Relaxed structures from a DFT study of the aqueous equilibrium [Ti(C6H5O7)(OH)(H2O)2] ⇌ [Ti(C6H5O7)(OH)2(H2O)]⁻ + H⁺; ligand, in any protonation state: citrate

They can include metastable forms and fragments. Learned potentials proposed many of the starting structures.

A dissolved species with 12 outer waters (6 C, 33 H, 22 O and 1 Ti atoms, charge -1, singlet), relaxed in B3LYP-D4 in a continuum of water:
62
pbc="F F F"
Ti 1.252 0.006 1.488
O 1.631 -0.228 -0.315
C 0.61 -0.007 -1.259
C 0.451 1.512 -1.49
C 0.329 2.363 -0.231
O 0.546 1.818 0.913
O 0.043 3.568 -0.34
C 1.017 -0.741 -2.558
C 0.235 -0.437 -3.822
O -1.08 -0.516 -3.773
O 0.802 -0.161 -4.875
C -0.687 -0.577 -0.631
O -0.669 -0.652 0.631
O -1.658 -0.923 -1.348
H -0.417 1.727 -2.131
H 1.343 1.872 -2.029
H 2.066 -0.493 -2.757
H 0.952 -1.827 -2.384
O 0.106 0.463 3.16
O 1.448 -1.743 2.119
O 2.848 0.692 2.123
H -1.401 -0.715 -2.815
H -0.229 -0.292 3.697
H -0.528 1.241 3.214
H 1.283 -2.491 1.482
H 3.375 0.1 2.704
O 0.227 4.508 2.324
H 1.086 4.109 2.598
H 0.148 4.263 1.373
O -0.354 -2.027 4.146
H 0.394 -2.135 3.508
H -0.039 -2.349 5.004
O 3.811 -1.568 3.555
H 3.601 -1.535 4.501
H 2.966 -1.827 3.118
O -1.41 -3.799 -0.92
H -1.62 -2.879 -1.169
H -2.044 -4.006 -0.19
O 2.649 3.301 3.067
H 2.736 3.243 4.03
H 2.722 2.368 2.751
O 1.044 -3.694 0.293
H 1.209 -4.594 0.611
H 0.15 -3.73 -0.137
O -1.198 3.96 -3.886
H -1.603 3.189 -4.353
H -1.414 4.722 -4.443
O -2.314 1.753 -5.134
H -1.76 1.571 -5.929
H -2.083 1.009 -4.547
O -0.474 0.965 -7.068
H -0.017 0.476 -6.344
H -0.814 0.276 -7.659
O -1.461 2.576 3.273
H -0.881 3.327 2.973
H -1.738 2.807 4.172
O -3.132 -4.234 1.187
H -2.818 -4.945 1.766
H -2.916 -3.392 1.669
O -2.502 -1.855 2.336
H -1.888 -2.002 3.084
H -1.934 -1.413 1.664

A dissolved species with 12 outer waters (6 C, 33 H, 22 O and 1 Ti atoms, charge -1, singlet), relaxed in B3LYP-D4 in a continuum of water:
62
pbc="F F F"
Ti 0.628 -0.563 0.97
O 0.956 -0.716 -0.874
C -0.098 -0.412 -1.76
C -0.193 1.12 -1.933
C -0.201 1.922 -0.64
O -0.02 1.326 0.477
O -0.375 3.158 -0.703
C 0.194 -1.124 -3.101
C -0.569 -0.622 -4.31
O -1.887 -0.645 -4.253
O 0.001 -0.226 -5.321
C -1.396 -0.943 -1.105
O -1.315 -1.102 0.155
O -2.415 -1.167 -1.789
H -1.089 1.399 -2.505
H 0.676 1.463 -2.515
H 1.261 -1.01 -3.309
H -0.018 -2.2 -2.988
O -0.495 -0.067 2.657
O 0.811 -2.283 1.56
O 2.268 0.099 1.548
H -2.199 -0.905 -3.318
H -0.374 -0.674 3.423
H -0.546 0.882 2.987
H 0.37 -3.096 1.188
H 2.875 -0.455 2.064
O 2.906 2.723 1.516
H 3.698 2.87 2.054
H 2.708 1.752 1.578
O -0.502 -4.429 0.599
H -1.406 -4.105 0.841
H -0.364 -5.226 1.134
O -2.66 -3.02 3.985
H -3.179 -2.297 4.37
H -1.72 -2.769 4.14
O 3.083 3.115 -1.196
H 3.076 3.038 -0.211
H 3.89 3.608 -1.405
O -0.014 -2.279 4.172
H 0.636 -2.419 4.877
H 0.445 -2.472 3.319
O 0.526 4.132 1.773
H 1.414 3.709 1.749
H 0.132 3.872 0.908
O -0.374 4.473 -3.125
H -0.378 3.999 -2.259
H -0.191 5.396 -2.896
O -0.707 2.421 3.502
H -0.26 3.066 2.889
H -0.297 2.566 4.368
O 2.693 0.833 -4.791
H 2.836 0.672 -3.83
H 1.809 0.464 -4.983
O -2.82 -3.123 1.245
H -2.382 -2.308 0.908
H -2.802 -3.047 2.231
O 3.255 0.476 -2.04
H 3.209 1.412 -1.736
H 2.507 0.034 -1.585
O -5.333 -3.218 0.12
H -4.446 -3.2 0.553
H -5.838 -3.875 0.621
